Relaxed surfaces of Ca4HfTiO8 (Pnnm)

Miller indices refer to the conventional cell with roughly a = 5.6 Å, b = 9.8 Å, c = 6.4 Å. A slab's termination, or an adsorbate's site, needn't be the most stable one. Unless it was free, the lattice is the bulk crystal's, which may come from another functional.

A (101) slab (24 Ca, 6 Hf, 48 O and 6 Ti atoms), relaxed in r2SCAN with the first 28 atoms held:
84
Lattice="8.5639 0 0 0 9.6908 0 0 0 27.1671" pbc="T T F"
Ca 2.823 1.747 11.761
Ca 7.105 3.099 11.761
O 0.512 1.891 11.936
O 4.794 2.955 11.936
O 6.487 0.442 12.368
O 2.205 4.404 12.368
Hf 0 0 12.513
Hf 4.282 4.845 12.513
O 6.359 5.287 12.657
O 2.077 9.249 12.657
O 3.77 6.736 13.09
O 8.052 7.8 13.09
Ca 1.459 6.592 13.265
Ca 5.74 7.944 13.265
Ca 5.203 1.747 13.871
Ca 0.921 3.099 13.871
O 2.879 1.795 14.096
O 7.16 3.051 14.096
Ti 2.397 0 14.639
O 0.392 0.442 14.557
O 4.674 4.404 14.557
Ti 6.679 4.845 14.639
O 0.12 5.287 14.72
O 4.402 9.249 14.72
O 6.197 6.64 15.182
O 1.915 7.896 15.182
Ca 3.873 6.592 15.406
Ca 8.155 7.944 15.406
O 4.195 1.928 7.595
Ca 6.439 1.889 7.58
O 8.477 2.917 7.595
Ca 2.157 2.957 7.58
O 1.756 0.45 8.312
O 6.038 4.395 8.312
Hf 3.726 0.132 8.503
Hf 8.008 4.714 8.503
O 1.558 5.162 8.457
O 5.84 9.375 8.457
O 7.649 6.675 8.646
O 3.367 7.861 8.646
Ca 5.33 6.72 8.771
Ca 1.048 7.817 8.771
Ca 0.392 1.653 9.64
Ca 4.674 3.193 9.64
O 6.645 1.817 9.836
O 2.363 3.029 9.836
Ti 1.986 4.892 10.321
Ti 6.268 9.644 10.321
O 4.118 0.439 10.396
O 8.4 4.407 10.396
O 3.878 5.33 10.45
O 8.16 9.207 10.45
O 1.419 6.673 10.842
O 5.7 7.863 10.842
Ca 7.657 6.643 11.11
Ca 3.375 7.894 11.11
Ca 7.588 1.813 16.059
Ca 3.306 3.033 16.059
O 5.281 1.916 16.29
O 0.999 2.93 16.29
O 2.71 0.475 16.63
O 6.992 4.37 16.63
Hf 4.726 0.02 16.804
Hf 0.444 4.826 16.804
O 2.595 5.287 16.791
O 6.877 9.249 16.791
O 0.015 6.765 17.331
O 4.297 7.772 17.331
Ca 6.262 6.464 17.497
Ca 1.98 8.072 17.497
Ca 1.309 1.917 18.406
Ca 5.591 2.929 18.406
O 7.56 1.71 18.473
O 3.278 3.135 18.473
Ti 2.982 5 18.597
Ti 7.264 9.536 18.597
O 5.211 0.3 18.785
O 0.929 4.545 18.785
O 4.813 5.288 18.847
O 0.531 9.249 18.847
O 2.517 6.708 19.446
O 6.799 7.828 19.446
Ca 0.276 6.776 19.576
Ca 4.558 7.76 19.576

A (112) slab (32 Ca, 8 Hf, 64 O and 8 Ti atoms), relaxed in r2SCAN:
112
Lattice="11.2337 0 0 5.486 11.7114 0 0 0 24.8726" pbc="T T F"
O 12.959 7.992 7.495
O 4.701 2.314 7.649
Ca 8.697 5.355 7.762
O 12.892 11.126 7.844
Ca 5.892 11.258 7.79
O 4.62 5.21 7.94
Ca 5.315 0.132 7.997
O 10.876 5.496 8.023
Ca 13.724 5.965 8.014
O 9.3 3.221 8.087
O 8.085 11.336 8.052
O 6.555 9.137 8.156
O 1.956 3.792 8.547
Hf 13.739 9.467 8.505
O 10.163 9.617 8.524
Ca 8.72 1.09 8.645
Ti 5.368 3.684 8.605
Hf 11.207 3.624 8.673
Ca 5.911 6.947 8.684
Ti 8.329 9.614 8.694
Ca 11.11 7.567 8.871
O 11.469 1.496 9.044
Ca 2.805 1.744 8.96
O 8.536 7.359 8.977
O 15.347 10.685 9.012
O 6.93 4.807 9.116
O 6.78 1.993 9.423
O 3.84 7.837 9.432
O 4.41 0.42 10.168
O 12.854 6.365 10.207
O 4.578 3.432 10.302
O 12.925 9.263 10.29
Ca 8.425 3.573 10.424
Ca 5.524 9.46 10.387
O 8.045 9.64 10.536
O 10.897 3.741 10.596
Ca 2.495 4.289 10.78
Ca 10.86 10.109 10.808
O 9.334 1.475 10.935
O 6.335 7.363 10.933
Hf 8.375 7.525 11.02
Ti 14.105 7.545 11.038
Ti 11.252 1.61 11.087
Hf 5.715 1.692 11.08
O 1.907 1.995 11.193
O 10.366 7.869 11.199
Ca 5.949 5.148 11.417
Ca 14.245 10.995 11.417
O 5.728 11.512 11.646
Ca 11.125 5.764 11.73
Ca 8.264 11.623 11.745
O 8.574 5.612 11.753
O 3.807 6.078 11.896
O 6.675 0.127 12.001
O 6.846 3.115 12.048
O 15.153 8.932 11.97
O 12.748 4.494 12.824
O 12.919 7.482 12.871
O 9.927 10.388 12.903
O 4.553 1.531 12.977
Ca 8.468 1.845 13.142
O 11.019 1.997 13.12
Ca 5.582 7.697 13.128
O 8.118 7.808 13.227
Ca 2.411 2.46 13.455
Ca 10.835 8.325 13.456
O 6.453 5.613 13.679
O 14.714 11.45 13.674
Ti 5.489 0.064 13.835
Hf 13.878 5.916 13.792
Ti 8.342 5.999 13.786
Hf 11.219 0.084 13.853
O 2.024 0.245 13.94
O 10.26 6.134 13.938
Ca 5.865 3.319 14.092
Ca 14.219 9.211 14.065
O 8.697 3.868 14.276
O 5.801 9.68 14.337
Ca 11.168 4.036 14.448
Ca 8.321 9.859 14.486
O 3.782 4.177 14.57
O 12.154 10.056 14.582
O 6.74 1.244 14.665
O 3.95 7.188 14.704
O 12.814 5.616 15.45
O 10.006 11.483 15.441
O 1.43 2.802 15.757
O 8.125 6.113 15.829
O 11.058 0.249 15.895
Ca 5.555 5.865 15.912
O 9.732 8.635 15.861
Ca 8.484 0.041 16.002
Ca 2.449 0.661 16.188
Hf 8.387 3.984 16.2
Ca 10.874 6.519 16.228
Ti 5.517 9.706 16.179
O 6.404 3.816 16.325
Ti 2.992 3.925 16.268
O 14.917 9.703 16.348
Hf 11.341 9.853 16.368
O 7.291 10.183 16.717
O 10.294 4.388 16.786
O 5.76 7.983 16.821
Ca 5.869 1.643 16.859
O 8.717 2.112 16.85
O 3.74 2.399 16.932
Ca 14.279 7.476 16.876
O 12.188 8.194 17.029
Ca 10.897 2.254 17.11
Ca 7.954 8.062 17.082
O 3.659 5.294 17.223
O 12.121 11.328 17.377
